Relaxed structures: K5LiSe3

Hydrostatic pressure was applied to K5LiSe3. The atoms and the lattice relaxed at each pressure.

K5LiSe3 (P-62m), unstable to distortion according to a learned potential, relaxed in PBE (GPAW):
{"group": "P-62m", "cell": {"a": 8.786, "c": 4.861}, "sites": [["K", "2c", "1/3", "2/3", 0], ["K", "3g", 0, 0.7292, 0.5], ["Li", "1a", 0, 0, 0], ["Se", "3f", 0, 0.2846, 0]]}

K5LiSe3 (P-62m), at 1 GPa, relaxed in PBE (GPAW):
{"group": "P-62m", "cell": {"a": 8.634, "c": 4.686}, "sites": [["K", "2c", "1/3", "2/3", 0], ["K", "3g", 0, 0.7202, 0.5], ["Li", "1a", 0, 0, 0], ["Se", "3f", 0, 0.2874, 0]]}

K5LiSe3 (P-62m), at 2 GPa, relaxed in PBE (GPAW):
{"group": "P-62m", "cell": {"a": 8.519, "c": 4.541}, "sites": [["K", "2c", "1/3", "2/3", 0], ["K", "3g", 0, 0.7123, 0.5], ["Li", "1a", 0, 0, 0], ["Se", "3f", 0, 0.2894, 0]]}

K5LiSe3 (P-62m), at 3 GPa, relaxed in PBE (GPAW):
{"group": "P-62m", "cell": {"a": 8.428, "c": 4.418}, "sites": [["K", "2c", "1/3", "2/3", 0], ["K", "3g", 0, 0.7054, 0.5], ["Li", "1a", 0, 0, 0], ["Se", "3f", 0, 0.2909, 0]]}
